Relaxed structures: Fm-3m ThGe(100) on I4/mcm CuAl2(211)

4 cells of ThGe(100) on 2 of CuAl2(211), with [01-1] along [11-3]; the film is strained by +2.6% and −2.9% in the plane and +0.3% along its normal. The learned potential PET-MAD placed the film on the substrate, for up to three pairs of terminations. DFT then relaxed up to 6 Å on each side of the interface, with the rest of the substrate held and the rest of the film rigid, and the same atoms of each slab alone.

The interface (40 Al, 20 Cu, 16 Ge and 16 Th atoms), relaxed in r2SCAN+rVV10:
92
Lattice="3.5381 7.5546 0 -9.7322 0 0 0 0 35.84" pbc="T T F"
Cu -2.944 7.14 7.135
Cu 1.922 7.14 7.135
Al -4.053 3.017 7.507
Al 0.813 3.017 7.507
Al -8.951 0.107 7.588
Al -4.085 0.107 7.588
Al -6.763 5.007 7.695
Al -1.897 5.007 7.695
Al -6.51 1.858 7.912
Al -1.644 1.858 7.912
Cu -4.327 5.418 8.138
Cu 0.539 5.418 8.138
Cu -5.538 3.693 9.407
Cu -0.672 3.693 9.407
Al -3.153 7.131 9.63
Al 1.713 7.131 9.63
Al -4.322 1.485 9.931
Al 0.544 1.485 9.931
Al -3.124 4.081 10.049
Al 1.742 4.081 10.049
Al -5.64 6.038 10.303
Al -0.774 6.038 10.303
Cu -6.744 1.936 10.535
Cu -1.878 1.936 10.535
Cu -7.948 0.215 11.72
Cu -3.082 0.215 11.72
Al -5.523 3.683 11.935
Al -0.657 3.683 11.935
Al -3.171 5.612 12.228
Al 1.695 5.612 12.228
Al -5.53 0.647 12.334
Al -0.664 0.647 12.334
Al -8.018 2.585 12.686
Al -3.158 2.564 12.659
Cu -0.751 6.038 12.871
Cu -5.64 6.052 12.866
Cu -1.9 4.284 14.044
Cu -6.782 4.326 14.098
Al -7.954 0.237 14.265
Al -3.054 0.216 14.261
Al -5.515 2.15 14.504
Al -4.34 4.664 14.546
Al -0.667 2.11 14.634
Al 0.523 4.754 14.696
Al -2.013 6.651 15.001
Al 2.824 6.671 15.088
Cu -3.136 2.548 15.224
Cu -7.988 2.602 15.261
Cu -4.259 0.782 16.464
Al -1.916 4.329 16.531
Cu -9.153 0.807 16.557
Al -6.675 1.07 16.654
Al -6.692 4.331 16.748
Al -4.447 6.148 16.688
Al 0.304 6.103 16.98
Al -1.867 1.413 17.052
Al 0.471 3.197 17.308
Al -4.346 3.13 17.389
Cu -2.118 6.565 17.593
Cu 2.661 6.686 17.642
Ge 1.56 4.92 19.241
Ge -0.247 1.112 19.256
Th -7.032 2.06 19.618
Th -3.196 0.197 19.689
Th -1.423 4.04 19.661
Th -5.206 5.756 19.749
Ge -4.19 2.978 19.848
Ge -2.476 6.84 19.89
Th -0.242 1.135 22.643
Ge -7.119 2.091 22.619
Th 1.525 4.914 22.643
Ge -3.092 0.183 22.686
Th -4.221 3.016 22.738
Ge -1.327 3.952 22.663
Ge -5.352 5.868 22.678
Th -2.448 6.804 22.743
Th -3.116 0.187 25.688
Ge -0.247 1.134 25.699
Th -7.097 2.076 25.688
Ge -4.228 3.022 25.699
Th -1.347 3.964 25.688
Ge 1.522 4.911 25.699
Th -5.328 5.853 25.688
Ge -2.459 6.8 25.699
Th -0.245 1.129 28.632
Th -4.226 3.018 28.632
Th 1.524 4.907 28.632
Th -2.457 6.795 28.632
Ge -3.122 0.186 28.816
Ge -7.103 2.075 28.816
Ge -1.353 3.964 28.816
Ge -5.334 5.852 28.816

The slab of I4/mcm CuAl2(211) alone (40 Al and 20 Cu atoms), relaxed in r2SCAN+rVV10:
60
Lattice="3.5381 7.5546 0 -9.7322 0 0 0 0 24" pbc="T T F"
Cu -2.944 7.14 6.846
Cu 1.922 7.14 6.846
Al -4.053 3.017 7.218
Al 0.813 3.017 7.218
Al -8.951 0.107 7.299
Al -4.085 0.107 7.299
Al -6.763 5.007 7.406
Al -1.897 5.007 7.406
Al -6.51 1.858 7.623
Al -1.644 1.858 7.623
Cu -4.327 5.418 7.849
Cu 0.539 5.418 7.849
Cu -5.538 3.693 9.118
Cu -0.672 3.693 9.118
Al -3.153 7.131 9.341
Al 1.713 7.131 9.341
Al -4.322 1.485 9.641
Al 0.544 1.485 9.641
Al -3.124 4.081 9.76
Al 1.742 4.081 9.76
Al -5.64 6.038 10.014
Al -0.774 6.038 10.014
Cu -6.744 1.936 10.246
Cu -1.878 1.936 10.246
Cu -7.948 0.215 11.431
Cu -3.082 0.215 11.431
Al -5.523 3.683 11.646
Al -0.657 3.683 11.646
Al -3.171 5.612 11.939
Al 1.695 5.612 11.939
Al -5.53 0.647 12.044
Al -0.664 0.647 12.044
Al -8.013 2.599 12.38
Al -3.147 2.599 12.379
Cu -5.613 6.05 12.579
Cu -0.747 6.05 12.579
Cu -6.795 4.354 13.802
Cu -1.929 4.354 13.802
Al -7.921 0.256 13.999
Al -3.055 0.256 13.999
Al -5.562 2.162 14.268
Al -0.696 2.162 14.268
Al -4.349 4.823 14.386
Al 0.517 4.823 14.386
Al -1.999 6.727 14.692
Al 2.868 6.727 14.692
Cu -7.994 2.601 14.93
Cu -3.128 2.601 14.929
Cu -9.199 0.896 16.203
Cu -4.333 0.896 16.203
Al -6.994 4.454 16.429
Al -2.127 4.453 16.429
Al -6.759 1.332 16.679
Al -1.893 1.333 16.68
Al -4.544 6.217 16.73
Al 0.322 6.216 16.73
Al -4.612 3.316 16.815
Al 0.255 3.315 16.815
Cu -2.154 6.734 17.175
Cu 2.712 6.734 17.175

The strained slab of Fm-3m ThGe(100) alone (16 Ge and 16 Th atoms), relaxed in r2SCAN+rVV10:
32
Lattice="3.5381 7.5546 0 -9.7322 0 0 0 0 22.4" pbc="T T F"
Ge -0.259 1.122 6.615
Ge -4.241 3.011 6.615
Ge 1.51 4.899 6.615
Ge -2.472 6.788 6.615
Th -3.134 0.177 6.741
Th -7.116 2.066 6.74
Th -1.365 3.955 6.741
Th -5.346 5.843 6.74
Ge -3.133 0.177 9.687
Th -0.258 1.122 9.672
Ge -7.114 2.066 9.687
Th -4.238 3.01 9.672
Ge -1.364 3.955 9.687
Th 1.511 4.899 9.672
Ge -5.345 5.843 9.687
Th -2.469 6.787 9.672
Th -3.13 0.176 12.698
Ge -0.261 1.122 12.709
Th -7.111 2.064 12.698
Ge -4.242 3.011 12.709
Th -1.361 3.953 12.698
Ge 1.508 4.899 12.709
Th -5.342 5.841 12.698
Ge -2.473 6.788 12.709
Th -0.259 1.118 15.642
Th -4.24 3.006 15.642
Th 1.51 4.895 15.642
Th -2.471 6.784 15.642
Ge -3.136 0.175 15.826
Ge -7.117 2.063 15.826
Ge -1.367 3.952 15.826
Ge -5.348 5.841 15.826
